Relaxed structures: R-3m NaYS2(0001) on Pm-3m BaSnO3(100)

6 cells of NaYS2(0001) on 5 of BaSnO3(100), with [11-20] along [010]; the film is strained by +4.2% and +0.2% in the plane and −1.6% along its normal. The learned potential PET-MAD placed the film on the substrate, for up to three pairs of terminations. DFT then relaxed up to 6 Å on each side of the interface, with the rest of the substrate held and the rest of the film rigid, and the same atoms of each slab alone.

The interface (25 Ba, 18 Na, 75 O, 36 S, 25 Sn and 18 Y atoms), relaxed in r2SCAN+rVV10:
197
Lattice="4.1233 0 0 0 20.6164 0 0 0 51.84" pbc="T T F"
O 2.059 2.06 6.523
O 2.059 6.183 6.523
O 2.059 10.307 6.523
O 2.059 14.43 6.523
O 2.059 18.553 6.523
Ba 0.001 -0.001 6.647
Ba 0.001 4.122 6.647
Ba 0.001 8.245 6.647
Ba 0.001 12.369 6.647
Ba 0.001 16.492 6.647
O 2.062 -0.002 8.584
O 0 2.06 8.584
Sn 2.061 2.059 8.562
O 2.062 4.122 8.584
O 0 6.183 8.584
Sn 2.061 6.183 8.562
O 2.062 8.245 8.584
O 0 10.307 8.584
Sn 2.061 10.306 8.562
O 2.062 12.368 8.584
O 0 14.43 8.584
Sn 2.061 14.429 8.562
O 2.062 16.491 8.584
O 0 18.553 8.584
Sn 2.061 18.552 8.562
O 2.061 2.062 10.633
O 2.061 6.185 10.633
O 2.061 10.309 10.633
O 2.061 14.432 10.633
O 2.061 18.555 10.633
Ba 4.121 4.12 10.662
Ba 4.121 8.244 10.662
Ba 4.121 12.367 10.662
Ba 4.121 16.49 10.662
Ba 4.121 20.614 10.662
O 2.062 0 12.696
O 0 2.062 12.696
Sn 2.062 2.062 12.696
O 2.062 4.123 12.696
O 0 6.185 12.696
Sn 2.062 6.185 12.696
O 2.062 8.246 12.696
O 0 10.308 12.696
Sn 2.062 10.308 12.696
O 2.062 12.37 12.696
O 0 14.431 12.696
Sn 2.062 14.431 12.696
O 2.062 16.493 12.696
O 0 18.555 12.696
Sn 2.062 18.555 12.696
Ba 0 0 14.758
O 2.062 2.062 14.758
Ba 0 4.123 14.758
O 2.062 6.185 14.758
Ba 0 8.246 14.758
O 2.062 10.308 14.758
Ba 0 12.37 14.758
O 2.062 14.431 14.758
Ba 0 16.493 14.758
O 2.062 18.555 14.758
O 2.062 0 16.82
O 0 2.062 16.82
Sn 2.062 2.062 16.82
O 2.062 4.123 16.82
O 0 6.185 16.82
Sn 2.062 6.185 16.82
O 2.062 8.246 16.82
O 0 10.308 16.82
Sn 2.062 10.308 16.82
O 2.062 12.37 16.82
O 0 14.431 16.82
Sn 2.062 14.431 16.82
O 2.062 16.493 16.82
O 0 18.555 16.82
Sn 2.062 18.555 16.82
Ba 0 0 18.881
O 2.062 2.062 18.881
Ba 0 4.123 18.881
O 2.062 6.185 18.881
Ba 0 8.246 18.881
O 2.062 10.308 18.881
Ba 0 12.37 18.881
O 2.062 14.431 18.881
Ba 0 16.493 18.881
O 2.062 18.555 18.881
O 0 2.063 20.893
Sn 2.062 2.054 20.918
O 2.062 4.131 20.93
O 0 6.203 20.943
O 2.062 8.244 20.935
O 0 10.31 20.931
Sn 2.062 10.305 20.922
O 2.062 12.372 20.945
Sn 2.062 14.446 20.949
O 2.062 20.598 20.918
Sn 2.062 6.175 20.951
O 0 14.421 20.953
O 2.062 16.491 20.961
O 0 18.527 20.957
Sn 2.062 18.549 20.971
O 2.062 2.037 22.931
Ba 0.001 4.12 23.002
O 2.063 6.231 23.035
Ba 0.001 8.18 22.968
O 2.062 10.288 22.973
Ba 0.001 12.395 22.962
O 2.062 14.402 23.023
Ba 0.001 20.585 22.989
Ba 0.001 16.557 23.088
O 2.063 18.566 23.073
O 0 1.976 24.869
O 2.062 4.076 24.893
Sn 2.062 2.088 24.951
O 0.002 6.235 24.975
Sn 2.063 10.296 24.97
O 2.063 16.486 24.991
O 2.063 0.065 25.078
Sn 2.063 6.075 25.138
O 0.001 10.325 25.083
O 2.063 12.342 25.057
O 0.001 14.278 25.079
Sn 2.063 14.474 25.06
O 0.002 18.663 25.084
O 2.063 8.278 25.159
Sn 2.063 18.546 25.213
Na 0.001 8.066 26.287
Na 0.003 0.054 26.381
Na 0.004 12.351 26.446
S 2.069 6.03 27.764
S 2.068 19.326 27.864
S 0.011 2.319 27.981
S 0.009 16.016 28.134
S 2.069 12.668 28.29
S 0.01 9.47 28.356
Y 0.009 4.691 29.261
Y 2.071 1.244 29.433
Y 0.008 18.284 29.474
Y 2.071 8.244 29.606
Y 2.07 15.032 29.575
Y 0.008 11.665 29.833
S 2.071 3.623 30.771
S 0.009 0.098 30.888
S 0.009 6.901 30.919
S 2.07 17.361 31.04
S 2.07 10.424 31.224
S 0.009 13.948 31.189
Na 0.009 2.438 32.787
Na 2.071 5.875 32.787
Na 0.009 9.31 32.787
Na 2.071 12.747 32.787
Na 0.009 16.183 32.787
Na 2.071 19.619 32.787
S 2.071 1.279 34.533
S 0.009 4.715 34.533
S 2.071 8.151 34.533
S 0.009 11.587 34.533
S 2.071 15.023 34.533
S 0.009 18.459 34.533
Y 0.011 0.148 36.013
Y 2.072 3.584 36.013
Y 0.011 7.02 36.013
Y 2.072 10.456 36.013
Y 0.011 13.892 36.013
Y 2.072 17.328 36.013
S 0.009 2.452 37.494
S 2.071 5.888 37.494
S 0.009 9.324 37.494
S 2.071 12.76 37.494
S 0.009 16.196 37.494
S 2.071 19.632 37.494
Na 2.071 1.293 39.24
Na 0.009 4.729 39.24
Na 2.071 8.165 39.24
Na 0.009 11.601 39.24
Na 2.071 15.037 39.24
Na 0.009 18.473 39.24
S 0.008 0.173 41.003
S 2.07 3.552 41.003
S 0.008 7.045 41.003
S 2.07 10.424 41.003
S 0.008 13.917 41.003
S 2.07 17.296 41.003
Y 2.068 5.862 42.448
Y 2.068 12.734 42.448
Y 2.068 19.606 42.448
Y 0.007 2.475 42.507
Y 0.007 9.347 42.507
Y 0.007 16.219 42.507
S 0.01 4.773 43.925
S 0.01 11.645 43.925
S 0.01 18.518 43.925
S 2.07 1.298 43.997
S 2.07 8.17 43.997
S 2.07 15.042 43.997
Na 0.009 0.168 45.313
Na 0.009 7.04 45.313
Na 0.009 13.912 45.313

The strained slab of R-3m NaYS2(0001) alone (18 Na, 36 S and 18 Y atoms), relaxed in r2SCAN+rVV10:
72
Lattice="4.1233 0 0 0 20.6164 0 0 0 32" pbc="T T F"
Na 0.014 0.085 6.706
Na 0.014 6.957 6.706
Na 0.013 13.829 6.706
S 2.076 5.824 8.015
S 2.075 12.695 8.015
S 2.076 19.568 8.015
S 0.014 2.354 8.088
S 0.014 9.226 8.088
S 0.014 16.098 8.089
Y 0.015 4.647 9.51
Y 0.014 11.519 9.51
Y 0.014 18.391 9.51
Y 2.076 1.264 9.559
Y 2.075 8.136 9.559
Y 2.075 15.008 9.559
S 0.014 0.085 11.015
S 2.076 3.572 11.011
S 0.014 6.956 11.015
S 2.075 10.444 11.011
S 0.014 13.829 11.015
S 2.076 17.316 11.011
Na 0.014 2.402 12.772
Na 2.076 5.838 12.772
Na 0.014 9.274 12.772
Na 2.076 12.71 12.772
Na 0.014 16.146 12.772
Na 2.076 19.582 12.772
S 2.076 1.242 14.518
S 0.014 4.678 14.518
S 2.076 8.114 14.518
S 0.014 11.55 14.518
S 2.076 14.987 14.518
S 0.014 18.423 14.518
Y 0.016 0.112 15.998
Y 2.078 3.548 15.998
Y 0.016 6.984 15.998
Y 2.078 10.42 15.998
Y 0.016 13.856 15.998
Y 2.078 17.292 15.998
S 0.015 2.415 17.478
S 2.076 5.851 17.478
S 0.015 9.287 17.478
S 2.076 12.723 17.478
S 0.015 16.16 17.478
S 2.076 19.596 17.478
Na 2.076 1.257 19.224
Na 0.014 4.693 19.224
Na 2.076 8.129 19.224
Na 0.014 11.565 19.224
Na 2.076 15.001 19.224
Na 0.014 18.437 19.224
S 0.013 0.137 20.987
S 2.075 3.515 20.987
S 0.013 7.009 20.987
S 2.075 10.388 20.987
S 0.013 13.881 20.987
S 2.075 17.26 20.987
Y 2.074 5.826 22.432
Y 2.074 12.698 22.432
Y 2.074 19.57 22.432
Y 0.012 2.439 22.491
Y 0.012 9.311 22.491
Y 0.012 16.183 22.491
S 0.015 4.737 23.909
S 0.015 11.609 23.909
S 0.015 18.481 23.909
S 2.076 1.262 23.981
S 2.076 8.134 23.981
S 2.076 15.006 23.981
Na 0.014 0.132 25.297
Na 0.014 7.004 25.297
Na 0.014 13.876 25.297

The interface (25 Ba, 18 Na, 75 O, 36 S, 25 Sn and 18 Y atoms), relaxed in r2SCAN+rVV10:
197
Lattice="4.1233 0 0 0 20.6164 0 0 0 53.76" pbc="T T F"
O 2.064 -0.002 7.302
Sn 2.06 2.06 7.321
O 4.122 2.059 7.302
O 2.064 4.122 7.302
Sn 2.06 6.184 7.321
O 4.122 6.182 7.302
O 2.064 8.245 7.302
Sn 2.06 10.307 7.321
O 4.122 10.306 7.302
O 2.064 12.368 7.302
Sn 2.06 14.43 7.321
O 4.122 14.429 7.302
O 2.064 16.491 7.302
Sn 2.06 18.553 7.321
O 4.122 18.552 7.302
O 2.062 2.061 9.347
Ba 4.122 4.12 9.293
O 2.062 6.184 9.347
Ba 4.122 8.243 9.293
O 2.062 10.307 9.347
Ba 4.122 12.366 9.293
O 2.062 14.43 9.347
Ba 4.122 16.49 9.293
O 2.062 18.554 9.347
Ba 4.122 20.613 9.293
O 2.064 -0.002 11.404
O 0.001 2.061 11.403
Sn 2.062 2.06 11.409
O 2.064 4.122 11.404
O 0.001 6.184 11.403
Sn 2.062 6.183 11.409
O 2.064 8.245 11.404
O 0.001 10.308 11.403
Sn 2.062 10.306 11.409
O 2.064 12.368 11.404
O 0.001 14.431 11.403
Sn 2.062 14.43 11.409
O 2.064 16.491 11.404
O 0.001 18.554 11.403
Sn 2.062 18.553 11.409
Ba 0 0 13.463
O 2.062 2.062 13.463
Ba 0 4.123 13.463
O 2.062 6.185 13.463
Ba 0 8.246 13.463
O 2.062 10.308 13.463
Ba 0 12.37 13.463
O 2.062 14.431 13.463
Ba 0 16.493 13.463
O 2.062 18.555 13.463
O 2.062 0 15.525
O 0 2.062 15.525
Sn 2.062 2.062 15.525
O 2.062 4.123 15.525
O 0 6.185 15.525
Sn 2.062 6.185 15.525
O 2.062 8.246 15.525
O 0 10.308 15.525
Sn 2.062 10.308 15.525
O 2.062 12.37 15.525
O 0 14.431 15.525
Sn 2.062 14.431 15.525
O 2.062 16.493 15.525
O 0 18.555 15.525
Sn 2.062 18.555 15.525
Ba 0 0 17.587
O 2.062 2.062 17.587
Ba 0 4.123 17.587
O 2.062 6.185 17.587
Ba 0 8.246 17.587
O 2.062 10.308 17.587
Ba 0 12.37 17.587
O 2.062 14.431 17.587
Ba 0 16.493 17.587
O 2.062 18.555 17.587
O 2.062 0 19.648
O 0 2.062 19.648
Sn 2.062 2.062 19.648
O 2.062 4.123 19.648
O 0 6.185 19.648
Sn 2.062 6.185 19.648
O 2.062 8.246 19.648
O 0 10.308 19.648
Sn 2.062 10.308 19.648
O 2.062 12.37 19.648
O 0 14.431 19.648
Sn 2.062 14.431 19.648
O 2.062 16.493 19.648
O 0 18.555 19.648
Sn 2.062 18.555 19.648
Ba 0 0.004 21.719
O 2.061 2.025 21.73
Ba 0 4.106 21.681
O 2.061 6.189 21.686
Ba 0 8.271 21.685
O 2.062 10.317 21.71
Ba 0 12.349 21.689
O 2.062 14.413 21.687
Ba 0 16.509 21.673
O 2.062 18.603 21.722
O 2.061 4.126 23.72
O 0 6.188 23.704
Sn 2.061 6.204 23.724
O 2.061 8.259 23.746
O 0 14.412 23.71
Sn 2.061 14.415 23.728
O 2.061 16.492 23.677
Sn 2.061 2.067 23.826
O 4.123 2.062 23.813
Sn 2.061 10.314 23.8
O 4.123 10.313 23.786
O 2.061 12.365 23.783
Sn 2.061 18.555 23.809
O 4.123 18.569 23.79
O 2.061 0.004 23.909
Ba 4.123 4.27 25.641
Ba 4.122 16.367 25.597
O 2.061 6.176 25.739
Ba 4.122 8.173 25.736
O 2.061 14.478 25.748
O 2.061 10.296 25.832
Ba 0.001 12.473 25.78
O 2.062 18.439 25.85
Ba 4.121 0.003 25.859
O 2.061 2.16 25.875
Na 2.06 17.538 27.846
Na 2.058 2.964 27.907
Na 2.058 10.262 27.939
S 4.12 16.172 29.115
S 2.058 5.612 29.241
S 4.12 9.113 29.195
S 2.057 12.595 29.18
S 4.12 2.224 29.373
S 2.058 19.61 29.361
Y 2.058 14.926 30.573
Y 4.119 4.601 30.736
Y 2.058 7.938 30.671
Y 4.119 11.493 30.698
Y 4.119 18.413 30.762
Y 2.058 1.167 30.896
S 2.057 10.318 32.143
S 4.119 13.832 32.091
S 4.119 6.92 32.192
S 2.058 17.186 32.165
S 4.119 0.027 32.333
S 2.058 3.492 32.282
Na 4.119 2.33 33.961
Na 2.057 5.766 33.961
Na 4.119 9.202 33.961
Na 2.057 12.638 33.961
Na 4.119 16.075 33.961
Na 2.057 19.511 33.961
S 2.057 1.17 35.707
S 4.119 4.606 35.707
S 2.057 8.043 35.707
S 4.119 11.479 35.707
S 2.057 14.915 35.707
S 4.119 18.351 35.707
Y 4.121 0.04 37.187
Y 2.059 3.476 37.187
Y 4.121 6.912 37.187
Y 2.059 10.348 37.187
Y 4.121 13.784 37.187
Y 2.059 17.22 37.187
S 4.119 2.344 38.667
S 2.058 5.779 38.667
S 4.119 9.216 38.667
S 2.058 12.652 38.667
S 4.119 16.088 38.667
S 2.058 19.524 38.667
Na 2.057 1.185 40.413
Na 4.119 4.621 40.413
Na 2.057 8.057 40.413
Na 4.119 11.493 40.413
Na 2.057 14.929 40.413
Na 4.119 18.365 40.413
S 4.118 0.007 42.176
S 2.057 3.501 42.176
S 4.118 6.88 42.176
S 2.057 10.373 42.176
S 4.118 13.752 42.176
S 2.057 17.245 42.176
Y 4.117 2.318 43.621
Y 4.117 9.19 43.621
Y 4.117 16.062 43.621
Y 2.055 5.803 43.68
Y 2.055 12.675 43.68
Y 2.055 19.547 43.68
S 2.058 1.229 45.098
S 2.058 8.101 45.098
S 2.058 14.973 45.098
S 4.119 4.626 45.17
S 4.119 11.498 45.17
S 4.119 18.37 45.17
Na 2.057 3.496 46.486
Na 2.057 10.368 46.486
Na 2.057 17.24 46.486
